Relaxed structures: Pna21 BeSiN2(010) on P-4m2 InGaSb2(100) [zincblende (110)]

4 cells of BeSiN2(010) on 3 of InGaSb2(100), with [001] along [010]; the film is strained by −3.6% and −4.9% in the plane and +2.2% along its normal. The learned potential PET-MAD placed the film on the substrate, for up to three pairs of terminations. DFT then relaxed up to 6 Å on each side of the interface, with the rest of the substrate held and the rest of the film rigid, and the same atoms of each slab alone.

The interface (48 Be, 15 Ga, 15 In, 96 N, 30 Sb and 48 Si atoms), relaxed in r2SCAN+rVV10:
252
Lattice="4.4447 0 0 0 19.1647 0 0 0 51.84" pbc="T T F"
Sb 4.442 1.559 6.627
Sb 4.442 7.947 6.627
Sb 4.442 14.336 6.627
Ga 2.219 2.757 7.487
Ga 2.219 9.146 7.487
Ga 2.219 15.534 7.487
In 0.003 0.08 9.059
In 0.003 6.468 9.059
In 0.003 12.856 9.059
Sb 2.222 4.736 9.22
Sb 2.222 11.124 9.22
Sb 2.222 17.512 9.22
Sb 0 1.708 11.387
Ga 2.222 3.194 11.387
Sb 0 8.096 11.387
Ga 2.222 9.582 11.387
Sb 0 14.484 11.387
Ga 2.222 15.971 11.387
In 0 0 13.61
Sb 2.222 4.681 13.61
In 0 6.388 13.61
Sb 2.222 11.069 13.61
In 0 12.776 13.61
Sb 2.222 17.457 13.61
Sb 0 1.708 15.832
Ga 2.222 3.194 15.832
Sb 0 8.096 15.832
Ga 2.222 9.582 15.832
Sb 0 14.484 15.832
Ga 2.222 15.971 15.832
In 0 0 18.054
Sb 2.222 4.681 18.054
In 0 6.388 18.054
Sb 2.222 11.069 18.054
In 0 12.776 18.054
Sb 2.222 17.457 18.054
Sb 0 1.708 20.277
Ga 2.222 3.194 20.277
Sb 0 8.096 20.277
Ga 2.222 9.582 20.277
Sb 0 14.484 20.277
Ga 2.222 15.971 20.277
Sb 2.143 4.704 22.421
Sb 2.247 11.115 22.402
In 0.036 12.757 22.426
In 4.368 6.395 22.52
In 4.444 0.032 22.605
Sb 2.25 17.454 22.602
Sb 4.418 8.281 24.575
Ga 2.196 9.707 24.61
Sb 0.333 14.47 24.607
Ga 2.144 3.331 24.665
Sb 4.362 1.816 24.877
Ga 2.596 15.965 24.852
In 0.23 12.498 26.544
Sb 1.859 5.108 26.577
In 3.928 6.782 26.846
Sb 2.474 10.88 26.983
In 3.273 1.006 27.347
Sb 1.859 15.955 27.436
N 2.952 7.483 28.845
Si 2.252 4.146 28.945
N 2.865 2.546 28.966
Si 2.331 9.081 28.969
N 2.823 17.024 28.992
Si 2.236 18.634 29.023
N 0.572 4.218 29.144
N 0.649 9.104 29.101
N 2.855 12.257 29.071
N 0.56 13.822 29.117
Si 2.261 13.831 29.054
Be 4.443 17.132 29.14
N 0.54 18.711 29.063
Be 0.023 7.65 29.34
Be 4.397 2.783 29.365
Be 4.392 12.362 29.398
N 2.805 5.034 30.386
Be 2.315 6.661 30.388
N 2.787 0.226 30.5
Si 0.054 0.286 30.531
Be 2.285 1.861 30.479
Si 0.073 5.081 30.493
N 0.625 6.707 30.531
N 2.848 9.844 30.455
Si 0.115 9.887 30.515
Be 2.307 11.491 30.494
Si 0.054 14.682 30.509
N 2.788 14.665 30.494
N 0.583 16.309 30.521
Be 2.277 16.279 30.507
N 0.597 1.898 30.584
N 0.624 11.5 30.599
Be 2.276 4.293 31.948
Si 0.074 2.711 32.018
N 2.807 2.651 31.991
N 0.581 4.337 31.981
N 2.831 7.421 31.964
Si 0.098 7.488 31.996
N 0.612 9.109 31.98
Be 2.305 9.071 31.957
N 2.817 12.24 32.016
Si 0.08 12.294 32.03
N 0.583 13.921 31.979
Be 2.276 13.877 31.985
N 2.802 17.022 32.001
Si 0.068 17.07 31.993
N 0.582 18.688 31.985
Be 2.271 18.656 31.99
N 0.6 6.717 33.442
Si 2.314 6.667 33.438
N 0.586 16.299 33.44
Be 0.06 0.286 33.459
N 2.814 0.256 33.465
N 0.588 1.925 33.453
Si 2.3 1.878 33.451
N 2.819 5.042 33.456
Be 0.066 5.081 33.455
N 2.824 9.83 33.459
Be 0.07 9.865 33.455
N 0.595 11.505 33.46
Si 2.306 11.452 33.456
N 2.815 14.63 33.468
Be 0.06 14.666 33.459
Si 2.296 16.248 33.455
Be 0.066 2.684 34.918
N 2.821 2.653 34.9
N 0.592 4.326 34.936
Si 2.301 4.269 34.917
N 2.821 7.444 34.9
Be 0.066 7.475 34.918
N 0.592 9.117 34.936
Si 2.301 9.06 34.917
N 2.821 12.235 34.9
Be 0.066 12.266 34.918
N 0.592 13.908 34.936
Si 2.301 13.851 34.917
N 2.821 17.026 34.9
Be 0.066 17.057 34.918
Si 2.301 18.643 34.917
N 0.592 18.699 34.936
Si 0.078 0.308 36.387
N 2.814 0.252 36.368
N 0.597 1.925 36.402
Be 2.286 1.893 36.385
N 2.814 5.043 36.368
Si 0.078 5.099 36.387
N 0.597 6.716 36.402
Be 2.286 6.684 36.385
N 2.814 9.834 36.368
Si 0.078 9.891 36.387
N 0.597 11.508 36.402
Be 2.286 11.475 36.385
N 2.814 14.626 36.368
Si 0.078 14.682 36.387
N 0.597 16.299 36.402
Be 2.286 16.266 36.385
Si 0.078 2.704 37.849
N 0.597 4.321 37.834
Si 0.078 7.495 37.849
N 0.597 9.112 37.834
Si 0.078 12.286 37.849
N 0.597 13.903 37.834
Si 0.078 17.077 37.849
N 0.597 18.694 37.834
N 2.814 2.647 37.868
Be 2.286 4.289 37.852
N 2.814 7.438 37.868
Be 2.286 9.08 37.852
N 2.814 12.229 37.868
Be 2.286 13.871 37.852
N 2.814 17.021 37.868
Be 2.286 18.662 37.852
Be 0.065 0.288 39.318
N 2.82 0.257 39.336
N 0.591 1.93 39.301
Si 2.3 1.874 39.32
N 2.82 5.048 39.336
Be 0.065 5.079 39.318
N 0.591 6.721 39.301
Si 2.3 6.665 39.32
N 2.82 9.839 39.336
Be 0.065 9.87 39.318
N 0.591 11.512 39.301
Si 2.3 11.456 39.32
N 2.82 14.63 39.336
Be 0.065 14.662 39.318
Si 2.3 16.247 39.32
N 0.591 16.303 39.301
Be 0.066 2.684 40.785
N 2.821 2.653 40.766
N 0.593 4.324 40.794
Si 2.301 4.269 40.783
N 2.821 7.444 40.766
Be 0.066 7.475 40.785
N 0.593 9.115 40.794
Si 2.301 9.06 40.783
N 2.821 12.235 40.766
Be 0.066 12.266 40.785
N 0.593 13.906 40.794
Si 2.301 13.851 40.783
N 2.821 17.026 40.766
Be 0.066 17.057 40.785
Si 2.301 18.643 40.783
N 0.593 18.697 40.794
N 2.814 0.249 42.23
Si 0.077 0.311 42.233
Be 2.285 1.887 42.211
N 2.814 5.041 42.23
Si 0.077 5.102 42.233
Be 2.285 6.678 42.211
N 2.814 9.832 42.23
Si 0.077 9.893 42.233
Be 2.285 11.469 42.211
N 2.814 14.623 42.23
Si 0.077 14.684 42.233
Be 2.285 16.26 42.211
N 0.595 1.932 42.264
N 0.595 6.723 42.264
N 0.595 11.514 42.264
N 0.595 16.305 42.264
N 2.82 2.645 43.73
Si 0.085 2.709 43.733
N 0.602 4.326 43.689
N 2.82 7.436 43.73
Si 0.085 7.5 43.733
N 0.602 9.117 43.689
N 2.82 12.228 43.73
Si 0.085 12.291 43.733
N 0.602 13.909 43.689
N 2.82 17.019 43.73
Si 0.085 17.082 43.733
N 0.602 18.7 43.689
Be 2.295 4.258 43.781
Be 2.295 9.049 43.781
Be 2.295 13.84 43.781
Be 2.295 18.631 43.781
Be 4.402 0.392 44.987
Si 2.221 1.65 44.976
Be 4.402 5.183 44.987
Si 2.221 6.441 44.976
Be 4.402 9.974 44.987
Si 2.221 11.232 44.976
Be 4.402 14.765 44.987
Si 2.221 16.023 44.976
N 2.865 0.182 45.238
N 0.599 1.905 45.154
N 2.865 4.973 45.238
N 0.599 6.696 45.154
N 2.865 9.764 45.238
N 0.599 11.487 45.154
N 2.865 14.555 45.238
N 0.599 16.278 45.154

The strained slab of Pna21 BeSiN2(010) alone (48 Be, 96 N and 48 Si atoms), relaxed in r2SCAN+rVV10:
192
Lattice="4.4447 0 0 0 19.1647 0 0 0 30.24" pbc="T T F"
N 2.87 2.589 6.984
N 2.87 7.381 6.984
N 2.87 12.172 6.984
N 2.87 16.963 6.984
N 0.605 4.311 7.065
N 0.605 9.102 7.065
N 0.605 13.894 7.065
N 0.605 18.685 7.065
Be 4.414 2.782 7.216
Si 2.227 4.058 7.239
Be 4.414 7.573 7.216
Si 2.226 8.849 7.239
Be 4.414 12.364 7.216
Si 2.226 13.64 7.239
Be 4.414 17.155 7.216
Si 2.226 18.431 7.239
Be 2.301 1.874 8.447
Be 2.301 6.665 8.447
Be 2.301 11.456 8.447
Be 2.301 16.247 8.447
Si 0.091 0.32 8.489
N 2.824 0.258 8.495
N 0.609 1.937 8.537
N 2.824 5.049 8.495
Si 0.091 5.111 8.489
N 0.609 6.728 8.537
N 2.824 9.84 8.495
Si 0.091 9.902 8.489
N 0.609 11.519 8.537
N 2.824 14.632 8.495
Si 0.091 14.693 8.489
N 0.609 16.31 8.537
Si 0.084 2.712 9.993
N 2.819 2.653 9.999
N 0.6 4.337 9.966
Be 2.291 4.29 10.008
N 2.819 7.444 9.999
Si 0.085 7.503 9.993
N 0.6 9.128 9.966
Be 2.291 9.081 10.008
N 2.819 12.235 9.999
Si 0.084 12.294 9.993
N 0.6 13.919 9.966
Be 2.291 13.873 10.008
N 2.819 17.026 9.999
Si 0.085 17.085 9.993
N 0.6 18.711 9.966
Be 2.291 18.664 10.008
Be 0.072 0.296 11.45
N 0.598 1.934 11.44
Si 2.309 1.882 11.45
Be 0.072 5.087 11.45
N 0.598 6.725 11.44
Si 2.309 6.673 11.45
Be 0.072 9.878 11.449
N 0.598 11.516 11.44
Si 2.309 11.464 11.45
Be 0.072 14.67 11.449
N 0.598 16.307 11.44
Si 2.309 16.255 11.45
N 2.826 0.26 11.468
N 2.826 5.051 11.468
N 2.826 9.842 11.468
N 2.826 14.634 11.468
Be 0.071 2.689 12.917
N 2.827 2.658 12.899
N 0.598 4.331 12.935
Si 2.307 4.275 12.916
N 2.827 7.449 12.899
Be 0.071 7.48 12.917
N 0.598 9.122 12.935
Si 2.307 9.066 12.916
N 2.827 12.24 12.899
Be 0.071 12.272 12.917
N 0.598 13.914 12.935
Si 2.307 13.857 12.916
N 2.827 17.032 12.899
Be 0.071 17.063 12.917
Si 2.307 18.648 12.916
N 0.598 18.705 12.935
Si 0.084 0.314 14.386
N 2.82 0.257 14.367
N 0.603 1.931 14.401
Be 2.292 1.898 14.384
N 2.82 5.048 14.367
Si 0.084 5.105 14.386
N 0.603 6.722 14.401
Be 2.292 6.689 14.384
N 2.82 9.84 14.367
Si 0.084 9.896 14.386
N 0.603 11.513 14.401
Be 2.292 11.481 14.384
N 2.82 14.631 14.367
Si 0.084 14.687 14.386
N 0.603 16.304 14.401
Be 2.292 16.272 14.384
Si 0.084 2.709 15.848
N 0.603 4.326 15.833
Si 0.084 7.5 15.848
N 0.603 9.117 15.833
Si 0.084 12.292 15.848
N 0.603 13.908 15.833
Si 0.084 17.083 15.848
N 0.603 18.7 15.833
N 2.82 2.652 15.867
Be 2.292 4.294 15.851
N 2.82 7.444 15.867
Be 2.292 9.085 15.851
N 2.82 12.235 15.867
Be 2.292 13.876 15.851
N 2.82 17.026 15.867
Be 2.292 18.668 15.851
Be 0.071 0.293 17.316
N 2.826 0.262 17.335
N 0.597 1.935 17.3
Si 2.306 1.879 17.319
Be 0.071 5.085 17.316
N 2.826 5.053 17.335
N 0.597 6.726 17.3
Si 2.306 6.67 17.319
N 2.826 9.845 17.335
Be 0.071 9.876 17.316
N 0.597 11.518 17.3
Si 2.306 11.462 17.319
N 2.826 14.636 17.335
Be 0.071 14.667 17.316
N 0.597 16.309 17.3
Si 2.306 16.253 17.319
Be 0.071 2.689 18.784
N 2.827 2.658 18.765
N 0.599 4.329 18.793
Si 2.307 4.275 18.782
N 2.827 7.449 18.765
Be 0.071 7.48 18.784
N 0.599 9.12 18.793
Si 2.307 9.066 18.782
N 2.827 12.24 18.765
Be 0.071 12.272 18.784
N 0.599 13.911 18.793
Si 2.307 13.857 18.782
N 2.827 17.032 18.765
Be 0.071 17.063 18.784
Si 2.307 18.648 18.782
N 0.599 18.702 18.793
Si 0.083 0.316 20.232
N 2.821 0.255 20.229
Be 2.291 1.892 20.21
N 2.821 5.046 20.229
Si 0.083 5.107 20.232
Be 2.291 6.683 20.21
N 2.821 9.837 20.229
Si 0.083 9.899 20.232
Be 2.291 11.474 20.21
N 2.821 14.628 20.229
Si 0.083 14.69 20.232
Be 2.291 16.265 20.21
N 0.601 1.937 20.262
N 0.601 6.728 20.262
N 0.601 11.52 20.262
N 0.601 16.311 20.262
Si 0.091 2.714 21.732
N 2.826 2.651 21.729
N 0.608 4.332 21.688
N 2.826 7.442 21.729
Si 0.091 7.505 21.732
N 0.608 9.123 21.688
N 2.826 12.233 21.729
Si 0.091 12.297 21.732
N 0.608 13.914 21.688
N 2.826 17.024 21.729
Si 0.091 17.088 21.732
N 0.608 18.705 21.688
Be 2.301 4.263 21.78
Be 2.301 9.054 21.78
Be 2.301 13.845 21.78
Be 2.301 18.637 21.78
Be 4.408 0.397 22.986
Si 2.227 1.655 22.975
Be 4.408 5.188 22.986
Si 2.227 6.446 22.975
Be 4.408 9.98 22.986
Si 2.227 11.237 22.975
Be 4.408 14.771 22.986
Si 2.227 16.029 22.975
N 2.871 0.187 23.237
N 0.605 1.91 23.153
N 2.871 4.978 23.237
N 0.605 6.701 23.153
N 2.871 9.769 23.237
N 0.605 11.492 23.153
N 2.871 14.56 23.237
N 0.605 16.284 23.153

The interface (48 Be, 15 Ga, 15 In, 96 N, 30 Sb and 48 Si atoms), relaxed in r2SCAN+rVV10:
252
Lattice="4.4447 0 0 0 19.1647 0 0 0 51.84" pbc="T T F"
Sb 2.215 4.46 6.612
Sb 2.215 10.848 6.612
Sb 2.215 17.236 6.612
In 4.438 5.939 7.362
In 4.438 12.327 7.362
In 4.438 18.715 7.362
Ga 2.228 3.246 8.994
Ga 2.228 9.634 8.994
Ga 2.228 16.023 8.994
Sb 0.003 1.752 9.054
Sb 0.003 8.14 9.054
Sb 0.003 14.528 9.054
In 0 0 11.271
Sb 2.222 4.681 11.271
In 0 6.388 11.271
Sb 2.222 11.069 11.271
In 0 12.776 11.271
Sb 2.222 17.457 11.271
Sb 0 1.708 13.494
Ga 2.222 3.194 13.494
Sb 0 8.096 13.494
Ga 2.222 9.582 13.494
Sb 0 14.484 13.494
Ga 2.222 15.971 13.494
In 0 0 15.716
Sb 2.222 4.681 15.716
In 0 6.388 15.716
Sb 2.222 11.069 15.716
In 0 12.776 15.716
Sb 2.222 17.457 15.716
Sb 0 1.708 17.938
Ga 2.222 3.194 17.938
Sb 0 8.096 17.938
Ga 2.222 9.582 17.938
Sb 0 14.484 17.938
Ga 2.222 15.971 17.938
In 0 0 20.161
Sb 2.222 4.681 20.161
In 0 6.388 20.161
Sb 2.222 11.069 20.161
In 0 12.776 20.161
Sb 2.222 17.457 20.161
Ga 2.196 2.833 22.071
Ga 2.157 9.451 22.317
Sb 4.379 8.011 22.442
Sb 4.358 14.498 22.435
Sb 4.42 1.429 22.617
Ga 2.131 16.109 22.575
Sb 2.153 4.538 24.231
In 4.293 12.486 24.429
In 4.377 6.152 24.566
Sb 2.078 10.817 24.636
Sb 2.165 18.005 24.805
Ga 2.28 15.588 25.766
Sb 2.063 2.445 26.034
Sb 0.053 14.293 26.464
In 4.44 18.237 26.808
Ga 1.925 9.471 26.929
Sb 4.193 7.974 26.971
Ga 4.296 3.372 27.277
Si 3.859 5.26 28.724
N 0.009 16.69 28.737
Si 3.859 0.631 28.801
N 4.41 6.96 28.761
N 2.176 10.175 28.811
N 0.008 11.834 28.758
Si 3.882 15.096 28.804
N 2.164 0.583 28.894
N 4.425 2.236 28.879
N 2.167 5.355 28.897
Si 3.883 10.313 28.894
N 2.2 15.002 28.878
Be 1.548 11.739 29.037
Be 1.568 2.077 29.086
Be 1.555 6.791 29.094
Be 1.562 16.492 29.08
N 4.383 9.373 30.236
Be 3.885 12.602 30.221
N 4.41 14.221 30.232
Be 3.884 17.389 30.241
Be 3.873 2.972 30.311
Si 1.653 4.558 30.305
N 4.389 4.631 30.291
N 2.17 7.735 30.311
Be 3.855 7.728 30.259
Si 1.647 9.344 30.293
N 2.194 12.546 30.314
Si 1.679 14.185 30.271
Si 1.655 18.957 30.305
N 4.389 19.003 30.285
N 2.187 2.948 30.368
N 2.192 17.335 30.352
N 2.174 10.14 31.717
N 2.172 0.545 31.785
Be 3.862 0.584 31.767
Si 1.657 2.163 31.809
N 4.394 2.224 31.81
N 2.171 5.339 31.777
Be 3.86 5.363 31.758
Si 1.654 6.946 31.794
N 4.389 7.028 31.772
Be 3.866 10.181 31.781
Si 1.661 11.775 31.771
N 4.397 11.809 31.772
N 2.18 14.917 31.762
Be 3.873 14.97 31.754
Si 1.666 16.548 31.793
N 4.4 16.597 31.785
N 2.17 2.955 33.247
Si 3.88 3.002 33.247
Be 1.642 4.581 33.249
N 2.17 7.751 33.221
Si 3.882 7.787 33.238
Be 1.643 9.38 33.243
N 4.396 9.416 33.243
N 2.176 12.522 33.224
Si 3.888 12.585 33.236
Be 1.649 14.175 33.238
N 4.403 14.201 33.25
N 2.175 17.316 33.24
Si 3.886 17.374 33.236
Be 1.645 18.957 33.246
N 4.397 4.627 33.257
N 4.401 18.991 33.26
N 2.172 0.549 34.724
Si 3.881 0.606 34.705
Be 1.646 2.191 34.707
N 4.401 2.222 34.689
N 2.172 5.34 34.724
Si 3.881 5.397 34.705
Be 1.646 6.982 34.707
N 4.401 7.014 34.689
N 2.172 10.132 34.724
Si 3.881 10.188 34.705
Be 1.646 11.774 34.707
N 4.401 11.805 34.689
N 2.172 14.923 34.724
Si 3.881 14.979 34.705
Be 1.646 16.565 34.707
N 4.401 16.596 34.689
N 2.177 2.95 36.191
Be 3.866 2.982 36.174
Si 1.658 4.567 36.176
N 4.394 4.623 36.157
N 2.177 7.741 36.191
Be 3.866 7.773 36.174
Si 1.658 9.358 36.176
N 4.394 9.414 36.157
N 2.177 12.532 36.191
Be 3.866 12.564 36.174
Si 1.658 14.149 36.176
N 4.394 14.205 36.157
N 2.177 17.323 36.191
Be 3.866 17.356 36.174
Si 1.658 18.94 36.176
N 4.394 18.997 36.157
N 2.177 0.554 37.623
Be 3.866 0.586 37.641
Si 1.658 2.171 37.638
N 2.177 5.346 37.623
Be 3.866 5.378 37.641
Si 1.658 6.962 37.638
N 2.177 10.137 37.623
Be 3.866 10.169 37.641
Si 1.658 11.754 37.638
N 2.177 14.928 37.623
Be 3.866 14.96 37.641
Si 1.658 16.545 37.638
N 4.394 2.228 37.657
N 4.394 7.019 37.657
N 4.394 11.81 37.657
N 4.394 16.601 37.657
N 2.172 2.945 39.089
Si 3.881 3.001 39.108
Be 1.646 4.587 39.106
N 4.401 4.618 39.124
N 2.172 7.736 39.089
Si 3.881 7.792 39.108
Be 1.646 9.378 39.106
N 4.401 9.409 39.124
N 2.172 12.527 39.089
Si 3.881 12.584 39.108
Be 1.646 14.169 39.106
N 4.401 14.2 39.124
N 2.172 17.319 39.089
Si 3.881 17.375 39.108
Be 1.646 18.96 39.106
N 4.401 18.992 39.124
N 2.173 0.551 40.583
Si 3.881 0.606 40.572
Be 1.646 2.191 40.573
N 4.401 2.222 40.555
N 2.173 5.343 40.583
Si 3.881 5.397 40.572
Be 1.646 6.982 40.573
N 4.401 7.014 40.555
N 2.173 10.134 40.583
Si 3.881 10.188 40.572
Be 1.646 11.774 40.573
N 4.401 11.805 40.555
N 2.173 14.925 40.583
Si 3.881 14.979 40.572
Be 1.646 16.565 40.573
N 4.401 16.596 40.555
Be 3.865 2.989 41.999
Si 1.657 4.564 42.022
N 4.395 4.626 42.019
Be 3.865 7.78 41.999
Si 1.657 9.355 42.022
N 4.395 9.417 42.019
Be 3.865 12.571 41.999
Si 1.657 14.146 42.022
N 4.395 14.208 42.019
Be 3.865 17.362 41.999
Si 1.657 18.938 42.022
N 4.395 18.999 42.019
N 2.175 2.943 42.052
N 2.175 7.734 42.052
N 2.175 12.525 42.052
N 2.175 17.317 42.052
N 2.182 0.549 43.477
Si 1.665 2.166 43.521
N 4.4 2.23 43.519
N 2.182 5.34 43.477
Si 1.665 6.957 43.521
N 4.4 7.021 43.519
N 2.182 10.131 43.477
Si 1.665 11.748 43.521
N 4.4 11.812 43.519
N 2.182 14.922 43.477
Si 1.665 16.54 43.521
N 4.4 16.603 43.519
Be 3.876 0.617 43.569
Be 3.876 5.409 43.569
Be 3.876 10.2 43.569
Be 3.876 14.991 43.569
Si 3.801 3.225 44.765
Be 1.537 4.483 44.776
Si 3.801 8.017 44.765
Be 1.537 9.274 44.776
Si 3.801 12.808 44.765
Be 1.537 14.066 44.776
Si 3.801 17.599 44.765
Be 1.537 18.857 44.776
N 2.179 2.97 44.943
N 2.179 7.761 44.943
N 2.179 12.553 44.943
N 2.179 17.344 44.943
N 0.001 4.693 45.027
N 0.001 9.485 45.027
N 0.001 14.276 45.027
N 0.001 19.067 45.027

The interface (48 Be, 15 Ga, 15 In, 96 N, 30 Sb and 48 Si atoms), relaxed in r2SCAN+rVV10:
252
Lattice="4.4447 0 0 0 19.1647 0 0 0 51.84" pbc="T T F"
Sb 2.215 4.46 6.785
Sb 2.215 10.848 6.785
Sb 2.215 17.236 6.785
In 4.438 5.939 7.535
In 4.438 12.327 7.535
In 4.438 18.715 7.535
Sb 0.003 1.752 9.227
Ga 2.228 3.246 9.167
Sb 0.003 8.14 9.227
Ga 2.228 9.634 9.167
Sb 0.003 14.528 9.227
Ga 2.228 16.023 9.167
In 0 0 11.445
Sb 2.222 4.681 11.445
In 0 6.388 11.445
Sb 2.222 11.069 11.445
In 0 12.776 11.445
Sb 2.222 17.457 11.445
Sb 0 1.708 13.667
Ga 2.222 3.194 13.667
Sb 0 8.096 13.667
Ga 2.222 9.582 13.667
Sb 0 14.484 13.667
Ga 2.222 15.971 13.667
In 0 0 15.889
Sb 2.222 4.681 15.889
In 0 6.388 15.889
Sb 2.222 11.069 15.889
In 0 12.776 15.889
Sb 2.222 17.457 15.889
Sb 0 1.708 18.111
Ga 2.222 3.194 18.111
Sb 0 8.096 18.111
Ga 2.222 9.582 18.111
Sb 0 14.484 18.111
Ga 2.222 15.971 18.111
In 0 0 20.334
Sb 2.222 4.681 20.334
In 0 6.388 20.334
Sb 2.222 11.069 20.334
In 0 12.776 20.334
Sb 2.222 17.457 20.334
Sb 0.004 8.344 22.374
Sb 0.022 1.676 22.526
Ga 2.245 3.092 22.45
Ga 2.223 15.834 22.542
Ga 2.226 9.777 22.675
Sb 0.006 14.319 22.758
In 4.402 6.219 24.06
Sb 2.19 4.721 24.472
Sb 2.315 17.503 24.724
In 0.086 -0.001 24.755
Sb 2.277 10.976 25.084
In 0.05 12.686 25.261
Sb 0.205 7.413 26.549
Sb 0.088 2.07 26.658
Ga 2.296 3.336 26.709
Ga 2.395 8.738 26.661
Sb 4.071 15.105 26.783
Ga 1.546 17.023 27.214
N 2.509 3.51 28.715
N 2.56 17.789 28.742
Si 4.269 17.853 28.74
Si 4.217 3.454 28.839
N 2.508 8.392 28.755
Si 4.202 8.354 28.837
N 2.491 12.914 28.841
N 0.34 5.054 28.883
N 0.336 9.958 28.915
N 0.334 14.585 28.865
N 0.383 0.269 28.955
Si 4.116 13.008 28.982
Be 1.967 14.431 28.989
Be 1.95 0.101 29.109
Be 1.907 4.957 29.093
Be 1.905 9.819 29.154
Be 1.982 2.666 30.244
Be 1.975 7.5 30.223
N 2.54 1.032 30.348
Si 4.253 1.062 30.324
N 0.294 2.69 30.305
N 2.518 5.862 30.332
Si 4.234 5.874 30.265
N 0.287 7.509 30.26
Be 2 12.23 30.319
N 2.523 15.379 30.304
Si 4.232 15.464 30.303
Be 2.009 17.033 30.254
N 0.316 17.058 30.257
N 2.527 10.634 30.432
Si 4.231 10.646 30.358
N 0.317 12.269 30.36
N 0.305 0.305 31.8
Si 2.015 0.262 31.809
N 2.521 3.443 31.774
Be 4.216 3.48 31.774
N 0.29 5.126 31.761
Si 2.001 5.071 31.789
N 2.52 8.216 31.797
Be 4.211 8.244 31.784
N 0.294 9.884 31.821
N 2.529 13.018 31.821
Be 4.212 13.053 31.821
Si 2.012 14.634 31.793
N 0.299 14.688 31.756
N 2.531 17.797 31.782
Be 4.227 17.834 31.766
Si 2.002 9.832 31.852
N 2.535 1.046 33.247
Si 2.013 2.672 33.239
N 2.527 5.826 33.245
Be 4.218 5.863 33.249
N 2.531 15.416 33.234
Si 2.013 17.039 33.246
Be 4.226 1.077 33.26
N 0.3 2.719 33.267
Si 2.008 7.445 33.253
N 0.297 7.499 33.274
N 2.53 10.624 33.277
Be 4.217 10.651 33.277
Si 2.01 12.242 33.264
N 0.3 12.295 33.277
Be 4.223 15.451 33.257
N 0.301 17.081 33.269
N 0.308 0.315 34.741
Be 1.997 0.283 34.724
N 2.525 3.433 34.707
Si 4.234 3.489 34.726
N 0.308 5.106 34.741
Be 1.997 5.074 34.724
N 2.525 8.224 34.707
Si 4.234 8.28 34.726
N 0.308 9.897 34.741
Be 1.997 9.865 34.724
N 2.525 13.015 34.707
Si 4.234 13.072 34.726
N 0.308 14.689 34.741
Be 1.997 14.656 34.724
N 2.525 17.806 34.707
Si 4.234 17.863 34.726
N 2.525 1.037 36.207
Si 4.234 1.094 36.188
N 0.308 2.71 36.173
Be 1.998 2.679 36.191
N 2.525 5.828 36.207
Si 4.234 5.885 36.188
N 0.308 7.502 36.173
Be 1.998 7.47 36.191
N 2.525 10.619 36.207
Si 4.234 10.676 36.188
N 0.308 12.293 36.173
Be 1.998 12.261 36.191
N 2.525 15.41 36.207
Si 4.234 15.467 36.188
N 0.308 17.084 36.173
Be 1.998 17.052 36.191
N 0.303 0.32 37.64
N 0.303 5.111 37.64
N 0.303 9.902 37.64
N 0.303 14.693 37.64
Si 2.012 0.264 37.658
N 2.532 3.438 37.675
Be 4.221 3.469 37.656
Si 2.012 5.055 37.658
N 2.532 8.229 37.675
Be 4.221 8.26 37.656
Si 2.012 9.846 37.658
N 2.532 13.02 37.675
Be 4.221 13.051 37.656
Si 2.012 14.637 37.658
N 2.532 17.811 37.675
Be 4.221 17.843 37.656
N 2.532 1.042 39.105
Be 4.222 1.074 39.123
N 0.303 2.716 39.141
Si 2.012 2.659 39.122
N 2.532 5.834 39.105
Be 4.222 5.865 39.123
N 0.303 7.507 39.141
Si 2.012 7.45 39.122
N 2.532 10.625 39.105
Be 4.222 10.656 39.123
Si 2.012 12.241 39.122
N 0.303 12.298 39.141
N 2.532 15.416 39.105
Be 4.222 15.447 39.123
Si 2.012 17.032 39.122
N 0.303 17.089 39.141
N 0.308 0.315 40.597
Be 1.997 0.283 40.59
N 2.525 3.433 40.573
Si 4.234 3.489 40.592
N 0.308 5.107 40.597
Be 1.997 5.074 40.59
N 2.525 8.224 40.573
Si 4.234 8.28 40.592
N 0.308 9.898 40.597
Be 1.997 9.865 40.59
N 2.525 13.015 40.573
Si 4.234 13.072 40.592
N 0.308 14.689 40.597
Be 1.997 14.656 40.59
N 2.525 17.806 40.573
Si 4.234 17.863 40.592
Si 4.233 1.098 42.033
N 0.308 2.716 42.037
Be 1.993 2.669 42.02
Si 4.233 5.889 42.033
N 0.308 7.507 42.037
Be 1.993 7.461 42.02
Si 4.233 10.68 42.033
N 0.308 12.299 42.037
Be 1.993 12.252 42.02
Si 4.233 15.472 42.033
Be 1.993 17.043 42.02
N 0.308 17.09 42.037
N 2.523 1.032 42.067
N 2.523 5.823 42.067
N 2.523 10.614 42.067
N 2.523 15.405 42.067
N 0.305 0.336 43.497
Si 2.013 0.259 43.534
N 2.543 3.441 43.536
Si 2.013 5.05 43.534
N 0.305 5.127 43.497
N 2.543 8.232 43.536
Si 2.013 9.841 43.534
N 0.305 9.918 43.497
N 2.543 13.024 43.536
Si 2.013 14.632 43.534
N 0.305 14.709 43.497
N 2.543 17.815 43.536
Be 4.229 3.491 43.593
Be 4.229 8.282 43.593
Be 4.229 13.073 43.593
Be 4.229 17.864 43.593
Be 4.138 1.256 44.781
Si 1.869 2.533 44.802
Be 4.138 6.047 44.781
Si 1.869 7.324 44.802
Be 4.138 10.838 44.781
Si 1.869 12.115 44.802
Be 4.138 15.629 44.781
Si 1.869 16.906 44.802
N 2.566 1.03 44.96
N 0.277 2.734 45.041
N 2.566 5.821 44.96
N 0.277 7.525 45.041
N 2.566 10.612 44.96
N 0.277 12.316 45.041
N 2.566 15.403 44.96
N 0.277 17.108 45.041
